Relaxed structures from a DFT study of a regular O atom (as a self-trapping site) near the interface of amorphous HfO2 on amorphous In3GaZn2O8

They can include metastable forms and reference structures, such as a clean host or a free molecule. Learned potentials proposed many of the starting structures, and made any amorphous part.

A periodic cell (Ga10Hf40In30O160Zn20, charge +1, net moment 1 μB), relaxed in HSE06:
260
Lattice="11 0 0 0 11 0 0 0 26.6804" pbc="T T T"
O 4.31 5.76 0.32
In 1.707 9.228 0.279
O 5.024 0.029 0.535
O 3.474 8.276 0.716
Ga 0.814 4.075 0.756
O 10.487 5.383 0.923
In 9.617 1.823 0.956
Zn 5.058 1.89 1.115
O 0.402 7.765 1.114
O 7.014 5.302 1.431
Zn 6.891 7.392 1.433
O 7.414 9.668 1.471
O 8.844 7.351 1.56
In 9.599 9.393 1.797
In 1.88 0.937 1.949
O 0.582 2.581 1.901
O 0.685 10.201 1.897
O 1.924 5.056 1.976
In 4.838 9.52 1.969
In 3.65 6.512 2.112
Zn 7.204 0.404 2.324
O 3.544 2.149 2.434
In 8.882 5.271 2.359
Ga 0.724 6.454 2.412
O 9.222 0.408 2.48
O 6.438 2.283 2.514
Zn 5.937 4.132 2.473
O 9.161 3.208 2.772
O 5.364 7.623 2.755
O 3.095 10.404 2.924
Zn 3.012 3.811 3.282
O 2.11 7.36 3.264
O 4.591 5.036 3.453
O 5.751 10.703 3.556
O 10.476 5.98 3.66
In 1.513 9.247 3.705
Zn 4.193 0.843 3.848
O 10.238 9.1 3.886
Zn 7.76 2.442 3.978
In 10.99 3.351 4.002
O 7.878 5.631 4.242
O 0.646 1.279 4.299
In 9.922 0.12 4.525
In 5.745 6.588 4.67
In 9.211 7.393 4.678
O 1.835 3.984 4.766
O 7.989 0.679 4.945
O 7.254 8.105 4.866
In 6.609 9.941 5.334
O 3.447 1.317 5.505
O 9.79 3.679 5.639
O 7.055 3.101 5.686
O 3.809 6.908 5.678
O 1.823 9.289 5.751
Ga 8.079 4.66 5.856
In 2.586 5.259 6.221
In 1.507 1.123 6.251
O 4.716 9.711 6.329
O 6.306 5.52 6.354
O 10.633 0.025 6.528
Ga 3.33 8.468 6.524
O 9.879 7.918 6.555
Ga 4.235 0.408 6.913
Zn 5.495 3.601 6.876
In 7.607 1.432 6.958
Zn 0.293 9.164 6.981
O 7.418 10.368 7.21
O 5.546 1.576 7.397
O 3.821 4.261 7.498
O 8.805 5.304 7.455
O 1.009 5.508 7.487
In 10.565 3.967 7.66
O 2.715 0.289 7.915
O 0.836 2.245 7.92
Ga 9.143 7.035 7.947
O 9.067 2.31 8.071
Zn 6.362 6.056 8.171
O 2.814 8.106 8.262
In 10.293 0.576 8.564
O 7.533 7.551 8.746
O 6.326 4.088 8.81
O 0.466 9.761 8.868
Zn 1.465 6.717 8.979
In 7.021 9.657 9.089
O 10.405 7.019 9.293
Zn 5.41 1.324 9.409
Zn 2.132 1.928 9.35
In 4.299 4.469 9.54
In 2.602 9.79 9.525
O 4.998 10.391 9.58
O 7.277 1.263 9.721
In 8.014 3.364 9.743
O 9.027 10.04 9.738
O 10.031 4.239 9.79
O 5.265 6.42 9.83
O 3.979 2.46 9.892
O 2.658 5.66 10.257
Ga 10.495 8.799 10.262
O 10.419 1.196 10.515
O 2.315 0.448 10.746
O 1.317 8.032 10.722
Ga 9.8 5.906 10.781
In 7.002 7.053 10.982
In 3.776 7.196 11.109
In 8.51 0.586 11.235
O 1.65 2.965 11.198
O 8.009 5.271 11.165
O 6.628 9.066 11.155
O 9.159 7.663 11.331
Ga 5.149 10.128 11.533
In 10.609 3.032 11.556
O 3.555 9.148 11.563
Zn 0.747 0.384 11.832
O 8.517 2.707 11.764
In 3.558 1.919 11.923
O 4.04 4.067 12.117
In 2.034 4.79 12.109
O 10.799 9.692 12.096
O 5.42 0.877 12.227
O 10.878 5.239 12.174
O 5.396 6.763 12.547
In 1.324 8.334 12.792
Zn 8.063 4.216 12.897
O 8.046 10.701 13.006
In 9.114 8.804 13.08
O 10.846 1.532 13.151
O 2.584 6.603 13.207
Ga 4.986 5.102 13.255
O 2.642 1.019 13.588
O 5.201 9.857 13.682
O 6.409 4.116 13.796
O 10.698 7.509 13.873
O 1.253 3.963 13.971
Zn 5.866 8.052 13.997
O 7.729 7.77 14.12
Hf 6.368 0.409 14.189
Zn 3.382 10.37 14.347
O 9.206 4.624 14.415
Hf 10.983 5.603 14.372
Zn 9.806 0.759 14.673
Hf 1.205 2.059 14.668
O 2.225 8.778 14.693
O 4.338 5.311 15
O 5.228 1.941 15.084
Hf 3.154 6.985 15.33
O 8.101 0.441 15.362
O 0.518 10.988 15.394
Zn 8.293 6.735 15.573
O 10.452 2.457 15.658
O 4.892 8 15.703
Hf 5.845 3.909 15.757
O 1.493 5.95 15.847
O 2.481 2.382 16.23
O 5.881 10.775 16.192
O 10.007 5.961 16.266
O 3.153 10.703 16.328
O 7.505 2.81 16.362
Hf 9.262 3.881 16.422
O 6.977 5.453 16.39
Hf 1.367 9.749 16.643
Hf 4.345 1.243 16.809
O 7.635 7.954 17.088
Hf 5.825 8.959 17.238
Hf 7.822 0.916 17.274
O 4.677 3.436 17.343
O 2.538 7.831 17.322
O 10.817 8.286 17.377
O 0.14 4.116 17.598
O 9.527 10.676 17.633
Hf 0.616 6.394 17.662
Hf 2.013 3.313 17.909
O 8.638 4.641 18.22
O 5.951 1.316 18.273
O 9.251 2.057 18.254
Hf 9.064 8.816 18.336
Hf 7.094 6.021 18.354
O 5.301 7.364 18.419
O 7.271 10.091 18.518
O 1.342 10.634 18.48
O 3.377 1.897 18.672
O 2.183 5.185 18.715
O 4.56 9.87 18.668
O 0.904 2.112 19.098
Hf 10.521 0.543 19.216
Hf 3.513 8.071 19.227
Hf 5.216 3.02 19.416
Hf 10.052 3.649 19.434
O 6.053 4.784 19.397
O 10.668 5.835 19.521
O 8.366 7.18 19.49
O 1.439 7.697 19.733
O 10.023 9.499 19.996
Hf 6.035 10.956 20.009
Hf 2.551 0.623 20.066
O 6.779 2.257 20.488
Hf 1.511 5.76 20.643
O 3.624 6.606 20.625
O 4.494 1.051 20.735
O 9.864 1.885 20.705
O 8.706 4.437 20.743
O 2.853 9.615 20.73
O 0.715 0.13 20.988
O 0.497 3.967 21.025
O 5.226 9.244 21.03
O 4.307 3.701 21.133
Hf 9.287 6.302 21.149
Hf 0.709 9.046 21.19
O 7.351 10.621 21.415
O 2.307 1.916 21.679
O 0.094 6.962 21.879
Hf 7.432 3.423 21.956
Hf 0.346 2.118 22.073
O 8.023 7.589 22.082
Hf 4.396 5.511 22.202
O 6.41 5.171 22.393
O 2.267 5.653 22.52
Hf 4.119 2.164 22.662
Hf 3.862 9.146 22.682
Hf 8.238 9.486 22.685
O 1.936 8.57 22.836
O 10.243 9.379 22.796
O 4.131 0.058 23.145
O 8.871 5.376 23.07
O 6.156 2.326 23.238
O 4.828 7.395 23.226
O 8.824 2.623 23.254
O 4.028 4.07 23.61
O 0.612 0.669 23.72
O 0.385 3.23 23.8
Hf 7.267 6.562 23.804
Hf 1.331 6.856 23.834
O 8.626 10.903 24.244
O 7.32 8.615 24.278
Hf 9.685 4.211 24.55
O 3.208 1.87 24.588
Hf 7.515 1.685 24.668
Hf 10.522 10.245 24.699
O 6.125 0.167 24.933
O 10.934 5.893 24.917
O 3.751 9.203 24.851
O 5.748 5.807 25.002
O 2.817 6.317 25.016
O 0.591 8.496 25.243
Hf 4.113 0.139 25.286
Hf 1.147 1.912 25.266
O 8.011 3.49 25.477
O 8.421 6.201 25.479
Hf 3.837 4.322 25.587
Hf 4.49 7.384 25.621
Hf 7.303 9.889 26.082
O 10.834 0.575 26.187
O 10.572 3.123 26.201
O 9.305 9.146 26.221
O 2.133 3.535 26.264
Zn 6.745 4.674 26.314
O 5.254 3.174 26.384
Hf 10.019 7.098 26.372
O 2.36 0.288 26.5
O 7.946 0.954 26.613
O 6.049 8.299 26.551

A periodic cell (Ga10Hf40In30O160Zn20, charge +2), relaxed in HSE06:
260
Lattice="11 0 0 0 11 0 0 0 26.6804" pbc="T T T"
O 4.339 5.778 0.328
In 1.716 9.242 0.274
O 5.054 0.024 0.528
O 3.479 8.287 0.717
Ga 0.826 4.076 0.754
O 10.5 5.39 0.913
In 9.641 1.819 0.958
Zn 5.064 1.885 1.108
O 0.408 7.78 1.117
O 7.031 5.307 1.424
Zn 6.9 7.394 1.418
O 7.43 9.672 1.466
O 8.854 7.355 1.56
In 9.607 9.399 1.793
In 1.899 0.942 1.934
O 0.594 2.586 1.908
O 0.693 10.213 1.901
O 1.935 5.065 1.968
In 4.845 9.522 1.964
In 3.656 6.528 2.108
Zn 7.207 0.412 2.297
O 3.557 2.153 2.432
Zn 5.933 4.134 2.438
In 8.893 5.272 2.352
Ga 0.73 6.46 2.406
O 9.225 0.414 2.486
O 6.439 2.286 2.518
O 9.17 3.213 2.786
O 5.38 7.629 2.756
O 3.107 10.411 2.925
Zn 3.02 3.819 3.265
O 2.114 7.36 3.272
O 4.604 5.04 3.448
O 5.764 10.707 3.552
O 10.483 5.978 3.657
In 1.522 9.253 3.697
Zn 4.203 0.849 3.845
O 10.241 9.103 3.888
Zn 7.76 2.432 3.969
In 0.001 3.35 3.997
O 0.647 1.284 4.313
O 7.886 5.629 4.253
In 9.928 0.121 4.523
In 5.755 6.579 4.654
In 9.22 7.397 4.671
O 1.845 3.989 4.756
O 7.258 8.088 4.906
O 7.995 0.682 4.956
In 6.612 9.937 5.323
O 3.455 1.322 5.507
O 7.075 3.097 5.701
O 9.808 3.674 5.652
O 3.825 6.907 5.68
O 1.833 9.304 5.749
Ga 8.112 4.65 5.849
In 1.513 1.107 6.248
In 2.6 5.262 6.198
O 4.723 9.712 6.331
O 6.296 5.491 6.358
O 10.632 0.018 6.536
Ga 3.336 8.47 6.515
O 9.898 7.902 6.554
Ga 4.245 0.411 6.905
Zn 5.515 3.598 6.859
In 7.627 1.417 6.961
Zn 0.301 9.16 6.975
O 7.41 10.362 7.212
O 5.556 1.588 7.396
O 3.842 4.256 7.481
O 8.803 5.296 7.46
O 1.038 5.477 7.497
In 10.572 3.951 7.67
O 2.733 0.288 7.924
O 0.841 2.229 7.927
Ga 9.15 7.028 7.943
O 9.076 2.298 8.087
Zn 6.374 6.05 8.174
O 2.812 8.096 8.252
In 10.31 0.569 8.573
O 7.54 7.54 8.749
O 6.329 4.084 8.811
O 0.477 9.752 8.873
Zn 1.474 6.704 8.979
In 7.032 9.644 9.089
Zn 2.147 1.905 9.339
O 10.415 7.001 9.289
Zn 5.418 1.315 9.406
In 4.306 4.463 9.535
In 2.619 9.773 9.52
O 5.024 10.382 9.586
O 7.282 1.253 9.733
In 8.01 3.352 9.75
O 9.035 10.036 9.74
O 10.027 4.227 9.794
O 5.263 6.417 9.829
O 3.985 2.454 9.888
O 2.656 5.63 10.258
Ga 10.501 8.787 10.253
O 10.427 1.176 10.538
O 2.319 0.434 10.739
O 1.322 8.009 10.718
Ga 9.797 5.893 10.782
In 6.993 7.04 10.992
In 3.761 7.172 11.121
In 8.509 0.567 11.249
O 1.645 2.932 11.206
O 8.006 5.259 11.186
O 6.664 9.07 11.179
O 9.166 7.651 11.317
O 3.573 9.136 11.539
Ga 5.165 10.115 11.54
In 10.601 3.025 11.563
Zn 0.761 0.369 11.839
O 8.511 2.692 11.769
In 3.57 1.909 11.915
O 4.039 4.042 12.136
In 2.033 4.756 12.119
O 10.803 9.676 12.097
O 5.43 0.875 12.232
O 10.872 5.213 12.175
O 5.383 6.738 12.545
In 1.291 8.286 12.788
Zn 8.031 4.186 12.91
In 9.106 8.772 13.073
O 8.114 10.716 13.066
O 10.807 1.507 13.161
O 2.567 6.568 13.187
Ga 4.972 5.087 13.281
O 2.614 0.976 13.545
O 5.213 9.854 13.673
O 6.394 4.107 13.84
O 10.666 7.455 13.869
O 1.214 3.888 13.966
Zn 5.856 8.037 13.978
O 7.715 7.722 14.088
Hf 6.343 0.433 14.212
Zn 3.379 10.329 14.316
O 9.218 4.511 14.428
Hf 10.966 5.542 14.371
Zn 9.738 0.672 14.615
O 2.205 8.767 14.641
Hf 1.216 1.97 14.668
O 4.304 5.303 15.017
O 5.201 1.941 15.116
Hf 3.107 6.993 15.332
O 8.047 0.498 15.404
O 0.467 10.97 15.39
O 10.392 2.401 15.635
Zn 8.278 6.745 15.585
O 4.865 7.981 15.668
Hf 5.787 3.919 15.802
O 1.456 5.91 15.816
O 2.441 2.352 16.224
O 5.849 10.773 16.182
O 9.958 5.93 16.275
O 3.11 10.71 16.269
O 7.448 2.839 16.442
O 6.952 5.461 16.404
Hf 9.233 3.85 16.456
Hf 1.364 9.736 16.682
Hf 4.321 1.202 16.849
O 7.62 7.964 17.062
O 2.445 7.838 17.238
Hf 5.782 8.953 17.186
Hf 7.759 0.932 17.325
O 4.588 3.418 17.359
O 10.775 8.31 17.372
O 0.152 4.101 17.559
Hf 0.655 6.446 17.643
O 9.448 10.729 17.687
Hf 2.056 3.332 17.897
O 9.27 2.144 18.183
O 8.652 4.702 18.245
O 5.922 1.276 18.323
Hf 7.04 6.102 18.343
Hf 9.03 8.839 18.348
O 5.312 7.392 18.437
O 4.481 9.893 18.518
O 7.202 10.037 18.516
O 1.286 10.69 18.466
O 3.356 1.871 18.676
O 2.172 5.204 18.697
O 0.908 2.164 19.113
Hf 10.501 0.585 19.228
O 6.037 4.773 19.287
Hf 10.126 3.696 19.444
Hf 3.621 8.163 19.432
Hf 5.219 2.976 19.458
O 10.695 5.881 19.484
O 8.353 7.208 19.489
O 1.517 7.737 19.75
O 10.024 9.512 19.987
Hf 5.886 10.683 20.037
Hf 2.499 0.691 20.108
O 6.846 2.473 20.492
Hf 1.545 5.801 20.643
O 3.637 6.549 20.65
O 4.532 1.057 20.723
O 9.847 1.965 20.676
O 8.733 4.495 20.706
O 2.715 9.732 20.748
O 5.053 9.021 20.904
O 0.636 0.203 20.999
O 0.505 4.008 21.036
O 4.306 3.704 21.146
Hf 9.303 6.349 21.139
Hf 0.702 9.09 21.203
O 7.315 10.636 21.376
O 2.302 1.938 21.724
O 0.109 6.989 21.859
Hf 7.506 3.513 22.01
Hf 0.316 2.149 22.099
O 8.057 7.613 22.096
Hf 4.393 5.505 22.257
O 6.415 5.223 22.377
O 2.261 5.651 22.537
Hf 3.898 9.151 22.625
Hf 4.158 2.16 22.669
Hf 8.216 9.53 22.665
O 1.963 8.569 22.821
O 10.233 9.406 22.791
O 8.855 5.343 23.047
O 4.207 0.05 23.119
O 6.209 2.365 23.232
O 8.918 2.617 23.263
O 4.797 7.381 23.268
O 4.044 4.052 23.642
O 0.598 0.688 23.718
O 0.438 3.259 23.818
Hf 7.269 6.593 23.803
Hf 1.356 6.875 23.839
O 8.627 10.915 24.239
O 7.287 8.649 24.256
O 3.217 1.835 24.569
Hf 9.725 4.22 24.555
Hf 7.548 1.699 24.665
Hf 10.52 10.251 24.695
O 3.76 9.211 24.844
O 6.143 0.204 24.935
O 10.939 5.915 24.904
O 5.762 5.813 24.998
O 2.817 6.313 25.043
O 0.598 8.511 25.241
Hf 4.135 0.127 25.275
Hf 1.174 1.907 25.265
O 8.027 3.516 25.452
O 8.434 6.239 25.457
Hf 3.846 4.34 25.616
Hf 4.498 7.4 25.602
Hf 7.303 9.901 26.076
O 10.856 0.572 26.192
O 10.587 3.122 26.202
O 9.303 9.154 26.21
O 2.158 3.517 26.283
Zn 6.758 4.683 26.304
O 5.266 3.195 26.409
Hf 10.031 7.115 26.366
O 2.383 0.296 26.507
O 6.057 8.307 26.548
O 7.964 0.971 26.617
